Relaxed structures from a DFT study of interstitial H near the interface of nitrided SiO2 on the polar faces of 4H-SiC

They can include metastable forms and reference structures, such as a clean host or a free molecule. Learned potentials proposed many of the starting structures, and made any amorphous part.

A periodic cell (C83H4N13O62Si122, net moment 1 μB), relaxed in r2SCAN:
284
Lattice="11.0972 0 0 -0.4268 11.089 0 -0.4669 -0.38 26.8402" pbc="T T T"
C 7.985 0.703 0.538
C 2.027 2.06 0.707
C 6.342 6.516 0.749
C 3.287 7.289 0.687
C 0.21 7.951 0.681
C 10.13 2.94 0.788
N 5.008 1.379 0.912
C 1.217 5.06 0.853
N 8.376 8.787 0.876
N 5.407 9.567 0.855
N 2.452 10.251 0.93
N 10.545 10.972 0.889
N 7.097 3.609 0.961
N 4.196 4.285 0.963
N 9.253 5.825 0.996
Si 7.105 10.008 1.243
Si 9.73 1.136 1.299
Si 6.683 1.905 1.343
Si 5.03 7.853 1.271
Si 1.996 8.553 1.321
Si 10.047 9.29 1.287
Si 4.141 10.76 1.349
Si 1.579 0.325 1.351
Si 3.76 2.589 1.351
Si 0.765 3.334 1.415
Si 8.778 4.137 1.422
Si 5.845 4.777 1.429
Si 2.947 5.515 1.417
Si 8.052 7.077 1.394
Si -0.156 6.251 1.457
C 1.581 0.38 3.239
C 9.686 1.135 3.203
C 6.713 1.859 3.233
C 3.717 2.592 3.248
C 4.999 7.773 3.186
C 1.996 8.498 3.216
C 10.127 9.24 3.2
C 7.133 10.029 3.173
C 4.147 10.735 3.236
C 0.749 3.335 3.28
C 8.834 4.089 3.289
C 5.86 4.828 3.294
C 2.887 5.563 3.283
C -0.117 6.287 3.307
C 7.984 7.057 3.268
Si 6.705 8.298 3.847
Si 3.716 9.007 3.847
Si 8.841 10.489 3.834
Si 6.282 0.141 3.865
Si 3.291 0.871 3.878
Si 0.302 1.607 3.872
Si 8.411 2.354 3.881
Si 5.43 3.09 3.891
Si 2.457 3.827 3.9
Si 10.55 4.56 3.911
Si 7.561 5.329 3.913
Si 4.588 6.063 3.893
Si 1.595 6.786 3.892
Si 9.694 7.539 3.894
Si 0.725 9.74 3.858
C 8.84 10.483 5.741
C 6.286 0.14 5.766
C 3.296 0.873 5.774
C 0.302 1.61 5.763
C 8.418 2.353 5.776
C 5.437 3.093 5.782
C 2.452 3.829 5.783
C 10.553 4.567 5.79
C 7.563 5.325 5.796
C 4.586 6.063 5.782
C 1.593 6.788 5.779
C 9.695 7.537 5.782
C 6.706 8.283 5.756
C 3.721 9.004 5.752
C 0.732 9.738 5.754
Si 1.582 0.374 6.375
Si 9.695 1.111 6.384
Si 6.714 1.86 6.406
Si 3.732 2.599 6.402
Si 0.74 3.335 6.397
Si 8.839 4.085 6.399
Si 5.857 4.825 6.414
Si 2.879 5.557 6.394
Si -0.12 6.3 6.392
Si 7.987 7.051 6.409
Si 5.006 7.787 6.396
Si 2.015 8.513 6.383
Si 10.123 9.263 6.392
Si 7.136 9.999 6.394
Si 4.154 10.729 6.388
C 1.583 0.374 8.254
C 9.697 1.107 8.269
C 6.715 1.864 8.3
C 3.739 2.603 8.285
C 0.742 3.337 8.283
C 8.836 4.092 8.276
C 5.855 4.823 8.307
C 2.882 5.553 8.271
C -0.124 6.302 8.27
C 7.992 7.047 8.307
C 5.013 7.782 8.287
C 2.018 8.514 8.297
C 10.124 9.268 8.287
C 7.138 9.995 8.294
C 4.16 10.732 8.284
Si -0.109 -0.103 8.925
Si 7.995 0.631 8.928
Si 5.007 1.369 8.932
Si 2.039 2.082 8.884
Si 10.101 2.84 8.864
Si 7.139 3.595 8.932
Si 4.151 4.327 8.945
Si 1.172 5.094 8.882
Si 9.278 5.808 8.931
Si 6.284 6.548 8.941
Si 3.32 7.26 8.901
Si 0.281 8.018 8.904
Si 8.423 8.774 8.938
Si 5.432 9.498 8.932
Si 2.448 10.269 8.895
C 10.095 2.838 10.717
C -0.096 -0.097 10.841
C 7.997 0.635 10.829
C 5.004 1.37 10.832
C 2.048 2.071 10.75
C 7.146 3.602 10.831
C 1.176 5.111 10.753
C 9.289 5.806 10.84
C 6.29 6.551 10.842
C 3.325 7.245 10.816
C 0.284 8.019 10.824
C 8.433 8.782 10.839
C 5.424 9.488 10.841
C 2.451 10.286 10.809
C 4.15 4.331 10.861
Si 2.046 8.527 11.036
Si 0.739 3.337 11.159
Si 9.716 1.145 11.439
Si 6.709 1.876 11.443
Si 8.873 4.066 11.442
Si 8.006 7.051 11.448
Si 1.597 0.399 11.515
Si 3.709 2.597 11.466
Si 5.87 4.827 11.482
Si 2.849 5.542 11.505
Si -0.105 6.277 11.502
Si 5.001 7.756 11.498
Si 10.136 9.285 11.494
Si 7.131 10.001 11.456
Si 4.155 10.733 11.467
H 1.501 8.268 12.68
C 0.736 3.323 12.886
C 9.725 1.167 13.34
C 6.682 1.877 13.314
C 8.002 7.056 13.318
C 7.111 10.006 13.347
C 3.69 2.605 13.377
C 8.901 4.045 13.364
C 5.906 4.828 13.399
C 4.958 7.722 13.424
C 10.124 9.308 13.422
C 4.126 10.695 13.363
C 1.588 0.404 13.527
C 2.819 5.505 13.457
C -0.119 6.248 13.473
C 1.917 8.453 13.674
Si 0.355 1.832 13.915
Si 8.405 2.352 13.933
Si 2.214 3.726 13.903
Si -0.376 4.373 13.912
Si 7.662 5.326 13.936
Si 6.252 0.152 13.954
Si 3.333 0.883 14.016
Si 5.423 3.123 13.996
Si 9.68 7.577 13.987
Si 6.697 8.263 13.98
Si 3.685 8.973 13.979
Si 8.804 10.552 13.958
Si 4.554 5.958 14.063
Si 1.552 6.667 14.226
Si 0.678 9.775 14.215
C 0.732 3.29 15.21
H 6.704 8.257 15.462
O 3.638 0.965 15.643
O 8.386 2.184 15.575
O 7.949 5.437 15.553
O 3.477 8.932 15.615
O 8.552 10.732 15.596
N 6.298 0.404 15.698
O 4.557 5.681 15.707
N 9.513 7.754 15.706
N 5.376 3.1 15.759
N 1.618 6.756 15.979
N 0.708 9.447 15.958
Si 7.919 0.748 16.206
Si 5.057 1.462 16.304
H 0.715 3.262 16.299
Si 2.119 8.423 16.365
Si 8.976 6.3 16.46
Si 5.005 4.49 16.742
O 10.336 5.418 16.766
Si 10.441 8.752 16.783
Si 0.58 6.229 17.27
O 6.109 5.159 17.737
O 7.904 0.86 17.786
O 3.897 3.921 17.828
O 8.201 6.764 17.77
O -0.009 7.658 17.81
O 4.908 1.515 17.922
O 2.587 8.398 17.89
O 9.669 9.644 17.893
Si 6.856 6.341 18.545
O 1.143 5.627 18.682
O 5.937 7.668 18.707
O 0.293 0.597 18.799
Si 3.982 2.584 18.755
O 2.505 1.967 18.959
Si 9.985 10.464 19.246
Si 7.608 0.399 19.298
Si 2.47 8.838 19.424
O 6.038 10.33 19.353
O 2.085 10.407 19.433
Si 1.715 0.721 19.572
O 9.008 -0.166 19.835
Si 5.538 8.827 19.77
O 7.418 5.809 19.956
O 7.367 1.755 20.14
Si 0.667 6.368 20.082
O 3.952 8.767 20.051
O 4.6 2.815 20.221
O 10.125 6.224 20.158
O 1.43 7.822 20.159
O -0.402 9.799 20.581
Si 8.785 5.524 20.777
O 8.906 3.895 20.886
O 1.377 0.875 21.164
O 6.244 8.424 21.161
Si 7.889 2.715 21.352
O 1.176 5.617 21.426
Si 5.101 2.624 21.743
Si 0.19 10.678 21.836
O 6.52 3.393 21.916
O 5.414 1.081 22.152
O 8.555 6.147 22.239
O 7.589 10.412 22.166
O 8.62 1.829 22.499
Si 6.598 9.197 22.519
O 3.951 3.13 22.745
O 10.513 0.052 22.787
O 1.255 9.912 22.791
Si 8.955 0.325 23.003
Si 1.277 5.774 23.024
O 5.293 9.811 23.241
O 2.338 6.917 23.443
Si 5.267 0.241 23.529
Si 7.712 6.612 23.512
O 7.317 8.166 23.489
O 1.806 4.372 23.601
O 6.382 5.7 23.663
O -0.119 6.14 23.736
O 3.707 0.228 23.87
Si 3.171 3.658 24.049
Si 2.026 10.357 24.153
O 8.61 0.005 24.57
O 4.582 7.315 24.691
O 6.131 0.87 24.769
O 4.193 4.673 24.785
Si 5.285 5.857 24.828
O 8.616 6.527 24.829
Si 2.985 7.523 24.785
O 2.566 9.057 24.923
O 1.492 0.124 25.122
O 2.653 2.516 25.07
Si 10.111 6.05 25.1
O -0.056 2.157 25.198
O 8.265 2.366 25.339
Si 7.592 0.866 25.508
O 9.979 4.465 25.452
Si 1.418 1.646 25.675
Si 9.731 2.908 25.811
O 2.521 6.699 26.112
O -0.292 7.147 26.113
O 6.128 5.86 26.2
H 0.795 4.687 26.603

A periodic cell (C83H4N13O62Si122, net moment 1 μB), relaxed in r2SCAN:
284
Lattice="11.0972 0 0 -0.4268 11.089 0 -0.4669 -0.38 26.8402" pbc="T T T"
C 7.982 0.699 0.536
C 2.027 2.055 0.702
C 6.342 6.508 0.745
C 3.286 7.284 0.687
C 0.209 7.945 0.679
C 10.13 2.934 0.783
C 1.216 5.052 0.849
N 5.004 1.371 0.91
N 8.374 8.781 0.874
N 5.405 9.56 0.852
N 2.45 10.244 0.928
N 10.543 10.966 0.882
N 7.094 3.601 0.957
N 4.193 4.277 0.959
N 9.251 5.818 0.992
Si 7.102 10.002 1.24
Si 1.577 0.319 1.345
Si 9.728 1.13 1.293
Si 6.678 1.897 1.341
Si 3.758 2.582 1.35
Si 5.028 7.847 1.266
Si 1.994 8.546 1.323
Si 10.046 9.284 1.282
Si 4.138 10.752 1.348
Si 0.764 3.326 1.411
Si 8.776 4.129 1.415
Si 5.842 4.769 1.422
Si 2.945 5.508 1.413
Si 8.049 7.071 1.39
Si -0.158 6.244 1.452
C 1.578 0.371 3.234
C 9.682 1.126 3.196
C 6.707 1.85 3.231
C 3.713 2.583 3.246
C 4.994 7.766 3.181
C 1.993 8.491 3.217
C 10.125 9.233 3.195
C 7.127 10.023 3.169
C 4.142 10.727 3.235
C 0.746 3.325 3.277
C 8.83 4.08 3.282
C 5.856 4.819 3.288
C 2.884 5.555 3.279
C -0.119 6.279 3.3
C 7.979 7.05 3.263
Si 6.698 8.292 3.842
Si 3.713 8.999 3.847
Si 8.835 10.481 3.828
Si 6.275 0.133 3.865
Si 3.286 0.862 3.879
Si 0.299 1.594 3.867
Si 8.405 2.343 3.872
Si 5.425 3.082 3.889
Si 2.454 3.82 3.897
Si 10.547 4.552 3.903
Si 7.556 5.32 3.905
Si 4.586 6.056 3.887
Si 1.592 6.779 3.888
Si 9.69 7.531 3.886
Si 0.722 9.732 3.857
C 6.692 8.277 5.75
C 8.831 10.474 5.733
C 6.274 0.13 5.769
C 3.289 0.864 5.776
C 0.298 1.591 5.757
C 8.409 2.338 5.764
C 5.43 3.085 5.78
C 2.448 3.824 5.78
C 10.548 4.557 5.779
C 7.557 5.314 5.786
C 4.586 6.056 5.773
C 1.59 6.781 5.775
C 9.687 7.528 5.769
C 3.716 8.997 5.753
C 0.727 9.728 5.755
Si 1.58 0.36 6.386
Si 9.688 1.1 6.378
Si 6.705 1.851 6.404
Si 3.725 2.591 6.403
Si 0.733 3.317 6.38
Si 8.832 4.068 6.381
Si 5.853 4.815 6.41
Si 2.883 5.556 6.387
Si -0.127 6.294 6.378
Si 7.975 7.045 6.39
Si 4.995 7.776 6.402
Si 2.015 8.505 6.392
Si 10.111 9.253 6.38
Si 7.126 9.991 6.39
Si 4.141 10.72 6.399
C 1.583 0.354 8.273
C 9.687 1.094 8.263
C 6.704 1.853 8.298
C 3.728 2.595 8.287
C 0.732 3.312 8.254
C 8.825 4.066 8.25
C 5.85 4.812 8.304
C 2.892 5.555 8.26
C -0.131 6.297 8.258
C 7.972 7.043 8.279
C 4.993 7.768 8.299
C 2.019 8.505 8.284
C 10.108 9.259 8.268
C 7.125 9.986 8.288
C 4.139 10.718 8.3
Si 1.185 5.059 8.821
Si -0.12 -0.117 8.923
Si 7.984 0.619 8.924
Si 4.995 1.357 8.932
Si 2.028 2.07 8.887
Si 10.095 2.828 8.854
Si 7.132 3.582 8.93
Si 4.145 4.32 8.944
Si 9.24 5.787 8.87
Si 6.273 6.538 8.937
Si 3.287 7.268 8.938
Si 0.3 8.043 8.88
Si 8.411 8.762 8.92
Si 5.419 9.486 8.936
Si 2.43 10.223 8.944
C 10.089 2.826 10.712
C 1.2 5.061 10.668
C -0.115 -0.114 10.836
C 7.985 0.622 10.825
C 4.988 1.357 10.83
C 2.031 2.063 10.759
C 7.144 3.588 10.831
C 9.236 5.782 10.759
C 6.279 6.538 10.841
C 0.292 8.056 10.768
C 8.415 8.766 10.823
C 5.412 9.473 10.84
C 4.145 4.324 10.863
C 3.274 7.256 10.856
C 2.423 10.211 10.862
Si -0.112 6.282 11.114
Si 0.723 3.334 11.178
Si 9.707 1.13 11.432
Si 6.697 1.862 11.44
Si 8.876 4.056 11.444
Si 8 7.038 11.439
Si 1.587 0.376 11.497
Si 3.699 2.592 11.465
Si 5.871 4.813 11.485
Si 2.832 5.533 11.499
Si 4.982 7.74 11.491
Si 1.979 8.473 11.49
Si 10.115 9.259 11.471
Si 7.118 9.987 11.451
Si 4.138 10.715 11.459
H -0.115 6.174 12.816
C 0.711 3.364 12.915
C 9.724 1.151 13.332
C 6.679 1.868 13.312
C 8.019 7.042 13.317
C 7.107 9.994 13.342
C 3.685 2.598 13.376
C 8.909 4.038 13.376
C 5.911 4.822 13.406
C 4.962 7.71 13.417
C 1.947 8.446 13.393
C 10.114 9.272 13.399
C 4.131 10.696 13.351
C 1.591 0.396 13.482
C 2.804 5.494 13.466
Si 0.361 1.811 13.896
Si 8.402 2.341 13.925
Si 2.207 3.711 13.918
Si 3.673 8.97 13.937
Si 8.802 10.535 13.949
Si 6.249 0.145 13.952
Si 3.331 0.873 14.007
Si 5.421 3.116 13.997
Si 7.678 5.32 13.957
C -0.162 6.192 14.001
Si 6.695 8.248 13.972
Si -0.387 4.322 14.072
Si 4.554 5.951 14.063
Si 9.651 7.585 14.092
Si 0.713 9.726 14.082
Si 1.596 6.719 14.248
C 0.735 3.186 15.248
H 6.698 8.24 15.452
O 3.632 0.959 15.635
O 8.383 2.181 15.568
O 8 5.465 15.571
O 3.487 8.979 15.565
O 8.55 10.734 15.585
N 6.293 0.401 15.699
O 4.575 5.681 15.706
N 5.373 3.096 15.761
N 9.424 7.856 15.781
N 0.725 9.437 15.836
N 1.748 6.838 16.011
Si 7.916 0.746 16.203
Si 5.048 1.457 16.305
H 0.745 3.103 16.334
Si 2.154 8.512 16.365
Si 9.003 6.345 16.499
Si 5.02 4.493 16.742
O 10.393 5.503 16.793
Si -0.633 8.823 16.755
Si 0.647 6.316 17.26
O 6.13 5.158 17.735
O 7.909 0.863 17.783
O 3.916 3.938 17.836
O 8.233 6.742 17.83
O 0.051 7.749 17.781
O 4.887 1.515 17.923
O 2.593 8.635 17.888
O 9.757 9.751 17.874
Si 6.87 6.327 18.569
O 1.194 5.709 18.676
O 5.957 7.66 18.722
O 0.35 0.668 18.85
Si 4.015 2.613 18.778
O 2.534 2.045 19.059
Si 7.638 0.41 19.303
Si 10.038 10.526 19.256
O 6.077 10.33 19.366
Si 2.493 8.927 19.458
O 2.145 10.5 19.59
Si 1.744 0.8 19.671
O 9.046 -0.139 19.834
Si 5.566 8.829 19.778
O 7.422 5.787 19.984
O 7.405 1.769 20.146
Si 0.691 6.424 20.077
O 1.448 7.883 20.146
O 3.981 8.777 20.056
O 4.687 2.853 20.219
O 10.147 6.25 20.152
O -0.367 9.839 20.587
Si 8.813 5.537 20.781
O 8.951 3.908 20.903
O 6.264 8.42 21.171
O 1.346 0.942 21.25
Si 7.938 2.72 21.362
O 1.202 5.67 21.416
Si 5.151 2.636 21.75
Si 0.203 10.693 21.869
O 6.574 3.39 21.951
O 5.441 1.084 22.145
O 8.582 6.173 22.239
O 7.594 10.423 22.161
O 8.677 1.825 22.498
Si 6.611 9.203 22.525
O 3.987 3.132 22.743
O 10.519 -0.001 22.839
O 1.283 9.913 22.793
Si 8.966 0.316 23.015
Si 1.298 5.791 23.017
O 5.304 9.817 23.244
O 2.353 6.934 23.449
Si 5.279 0.249 23.523
Si 7.728 6.625 23.511
O 7.335 8.18 23.5
O 1.833 4.381 23.565
O 6.395 5.715 23.656
O -0.1 6.136 23.736
O 3.72 0.243 23.86
Si 3.189 3.663 24.035
Si 2.049 10.364 24.155
O 8.598 -0.002 24.576
O 4.598 7.32 24.703
O 6.13 0.882 24.77
O 4.205 4.679 24.778
Si 5.3 5.861 24.823
O 8.629 6.526 24.828
Si 3.002 7.533 24.791
O 2.596 9.072 24.931
O 1.51 0.128 25.121
O 2.654 2.529 25.059
Si 10.124 6.047 25.095
O -0.052 2.153 25.193
O 8.268 2.365 25.335
O 9.986 4.461 25.448
Si 7.588 0.868 25.51
Si 1.425 1.651 25.669
Si 9.735 2.904 25.806
O 2.523 6.705 26.11
O -0.283 7.142 26.112
O 6.14 5.852 26.197
H 0.795 4.677 26.599

A periodic cell (C83H4N13O62Si122, net moment 1 μB), relaxed in r2SCAN:
284
Lattice="11.0972 0 0 -0.4268 11.089 0 -0.4669 -0.38 26.8402" pbc="T T T"
C 7.985 0.7 0.545
C 2.027 2.058 0.713
C 3.286 7.287 0.695
C 0.208 7.947 0.687
C 10.129 2.938 0.796
C 6.341 6.514 0.756
N 5.005 1.376 0.923
C 1.215 5.056 0.863
N 8.374 8.784 0.887
N 5.405 9.564 0.866
N 2.45 10.248 0.941
N 10.543 10.969 0.897
N 7.094 3.606 0.971
N 4.193 4.283 0.972
N 9.25 5.822 1.006
Si 9.728 1.134 1.308
Si 5.027 7.851 1.281
Si 1.994 8.549 1.333
Si 10.046 9.287 1.296
Si 7.103 10.006 1.254
Si 1.577 0.323 1.36
Si 6.68 1.901 1.351
Si 3.757 2.587 1.362
Si 0.764 3.33 1.424
Si 8.776 4.134 1.431
Si 5.842 4.775 1.436
Si 2.944 5.513 1.426
Si 8.049 7.074 1.404
Si 4.139 10.756 1.361
Si -0.158 6.248 1.466
C 1.578 0.376 3.249
C 9.683 1.132 3.212
C 6.71 1.855 3.243
C 4.994 7.771 3.198
C 1.993 8.495 3.229
C 10.125 9.237 3.209
C 7.128 10.027 3.184
C 4.142 10.731 3.249
C 3.713 2.589 3.258
C 0.746 3.332 3.291
C 8.831 4.086 3.298
C 5.856 4.826 3.302
C 2.882 5.562 3.293
C -0.119 6.285 3.316
C 7.98 7.055 3.278
Si 8.837 10.485 3.844
Si 6.276 0.138 3.878
Si 3.287 0.867 3.891
Si 0.3 1.602 3.883
Si 8.407 2.351 3.889
Si 5.426 3.087 3.899
Si 2.454 3.826 3.911
Si 10.547 4.559 3.921
Si 7.557 5.326 3.921
Si 4.584 6.061 3.904
Si 1.591 6.784 3.907
Si 9.69 7.537 3.904
Si 6.7 8.296 3.859
Si 3.71 9.004 3.863
Si 0.722 9.737 3.872
C 6.276 0.136 5.78
C 3.29 0.871 5.786
C 0.3 1.603 5.774
C 8.412 2.349 5.783
C 5.432 3.091 5.788
C 2.448 3.831 5.795
C 10.549 4.566 5.8
C 7.558 5.322 5.803
C 4.581 6.061 5.791
C 1.588 6.788 5.796
C 9.688 7.535 5.79
C 6.696 8.281 5.768
C 3.712 9.002 5.771
C 0.727 9.734 5.771
C 8.835 10.479 5.751
Si 1.581 0.367 6.396
Si 9.689 1.108 6.392
Si 6.707 1.858 6.415
Si 3.727 2.598 6.41
Si 0.735 3.33 6.402
Si 8.834 4.082 6.406
Si 5.852 4.822 6.42
Si 2.877 5.561 6.412
Si -0.128 6.302 6.407
Si 7.979 7.048 6.417
Si 4.996 7.782 6.414
Si 2.008 8.511 6.418
Si 10.117 9.257 6.406
Si 7.128 9.997 6.404
Si 4.141 10.727 6.411
C 1.584 0.363 8.279
C 9.689 1.103 8.273
C 6.706 1.862 8.306
C 3.733 2.602 8.291
C 0.735 3.33 8.282
C 8.828 4.088 8.28
C 5.848 4.821 8.311
C 2.879 5.561 8.291
C -0.132 6.307 8.284
C 7.983 7.044 8.311
C 4.996 7.777 8.306
C 2.007 8.51 8.317
C 10.117 9.261 8.3
C 7.127 9.994 8.3
C 4.14 10.726 8.31
Si -0.117 -0.106 8.933
Si 7.986 0.628 8.934
Si 4.997 1.365 8.94
Si 2.034 2.076 8.888
Si 10.094 2.836 8.867
Si 7.131 3.592 8.937
Si 1.163 5.088 8.879
Si 9.27 5.804 8.934
Si 6.274 6.546 8.945
Si 3.291 7.279 8.95
Si 0.291 8.023 8.943
Si 8.412 8.772 8.939
Si 5.421 9.494 8.945
Si 4.144 4.326 8.95
Si 2.43 10.234 8.955
C 10.085 2.833 10.719
C 1.162 5.081 10.733
C -0.11 -0.095 10.841
C 7.988 0.633 10.833
C 4.993 1.366 10.836
C 2.045 2.064 10.752
C 7.139 3.598 10.833
C 9.275 5.802 10.839
C 6.279 6.545 10.843
C 0.268 8.033 10.846
C 8.413 8.78 10.836
C 5.415 9.486 10.848
C 4.147 4.328 10.862
C 3.295 7.275 10.852
C 2.425 10.229 10.868
Si 0.731 3.325 11.158
Si 9.708 1.143 11.44
Si 6.7 1.873 11.445
Si 8.868 4.065 11.442
Si 7.993 7.048 11.443
Si 1.591 0.392 11.505
Si 3.704 2.6 11.466
Si 5.865 4.823 11.484
Si 2.834 5.547 11.498
Si -0.103 6.279 11.493
Si 4.991 7.753 11.496
Si 1.983 8.489 11.494
Si 10.114 9.285 11.479
Si 7.119 10 11.459
Si 4.14 10.726 11.467
H 1.525 6.717 12.221
C 0.736 3.331 12.885
C 9.725 1.171 13.341
C 6.684 1.885 13.316
C 7.998 7.06 13.31
C 7.11 10.011 13.348
C 3.69 2.608 13.378
C 8.902 4.049 13.363
C 5.909 4.832 13.401
C 4.969 7.724 13.423
C 1.971 8.503 13.397
C 10.113 9.314 13.394
C 4.139 10.713 13.36
C 1.592 0.419 13.5
C 2.839 5.488 13.469
C -0.146 6.245 13.489
Si 0.357 1.837 13.906
Si 8.406 2.358 13.933
Si 2.215 3.727 13.906
Si -0.377 4.375 13.917
Si 7.667 5.332 13.934
Si 3.689 8.988 13.945
Si 6.256 0.162 13.955
Si 3.335 0.887 14.016
Si 5.423 3.129 13.997
Si 9.67 7.59 13.974
Si 6.699 8.266 13.98
Si 8.804 10.555 13.953
Si 4.565 5.965 14.072
Si 1.571 6.732 14.115
Si 0.716 9.752 14.086
C 0.732 3.291 15.209
H 6.711 8.259 15.461
O 3.639 0.97 15.642
O 8.389 2.193 15.574
O 7.959 5.455 15.55
O 3.493 8.948 15.57
O 8.555 10.741 15.591
N 6.301 0.412 15.701
O 4.574 5.695 15.716
N 9.503 7.785 15.686
N 5.376 3.107 15.76
N 0.735 9.438 15.836
N 1.642 6.806 15.895
Si 7.924 0.756 16.204
Si 5.057 1.467 16.304
H 0.715 3.263 16.298
Si 2.137 8.453 16.314
Si 8.993 6.324 16.445
Si 5.021 4.499 16.745
O 10.366 5.453 16.719
Si -0.624 8.785 16.717
Si 0.615 6.268 17.202
O 6.136 5.164 17.73
O 0.027 7.696 17.746
O 7.918 0.871 17.784
O 3.92 3.938 17.84
O 8.232 6.772 17.769
O 2.59 8.455 17.843
O 9.749 9.699 17.841
O 4.907 1.522 17.922
Si 6.882 6.347 18.537
O 1.166 5.666 18.625
O 5.962 7.674 18.697
O 0.3 0.648 18.825
Si 4.002 2.599 18.765
O 2.52 2.001 18.988
Si 10.015 10.48 19.227
Si 7.626 0.392 19.291
O 6.041 10.339 19.339
Si 2.477 8.866 19.385
O 2.096 10.437 19.421
Si 1.728 0.751 19.589
O 9.016 -0.215 19.808
Si 5.546 8.834 19.752
O 7.439 5.812 19.949
Si 0.687 6.385 20.041
O 3.958 8.773 20.012
O 7.408 1.744 20.147
O 10.146 6.224 20.13
O 1.438 7.844 20.113
O 4.638 2.821 20.225
O -0.374 9.811 20.563
Si 8.81 5.525 20.764
O 8.933 3.897 20.878
O 1.397 0.88 21.185
O 6.239 8.437 21.151
Si 7.923 2.713 21.352
O 1.196 5.651 21.398
Si 5.133 2.621 21.748
Si 0.206 10.674 21.835
O 6.553 3.386 21.922
O 5.437 1.075 22.152
O 8.576 6.146 22.228
O 7.589 10.426 22.161
O 8.659 1.833 22.502
Si 6.604 9.203 22.51
O 10.521 0.027 22.787
O 3.985 3.121 22.755
O 1.267 9.905 22.792
Si 8.968 0.323 23.006
Si 1.294 5.781 23.002
O 5.303 9.807 23.247
O 2.348 6.922 23.445
Si 5.277 0.238 23.53
Si 7.729 6.613 23.5
O 7.336 8.168 23.467
O 1.831 4.373 23.556
O 6.396 5.707 23.665
O -0.099 6.128 23.733
O 3.716 0.23 23.865
Si 3.185 3.661 24.041
Si 2.037 10.358 24.154
O 8.616 0.005 24.572
O 4.591 7.319 24.697
O 6.136 0.867 24.774
O 4.2 4.68 24.783
Si 5.297 5.862 24.829
O 8.634 6.533 24.817
Si 2.993 7.525 24.79
O 2.575 9.061 24.928
O 1.504 0.129 25.121
O 2.65 2.531 25.069
Si 10.125 6.049 25.095
O -0.055 2.157 25.205
O 8.268 2.364 25.346
Si 7.597 0.863 25.512
O 9.981 4.465 25.457
Si 1.423 1.65 25.678
Si 9.733 2.908 25.817
O 2.526 6.703 26.118
O -0.286 7.143 26.118
O 6.133 5.861 26.206
H 0.793 4.683 26.613
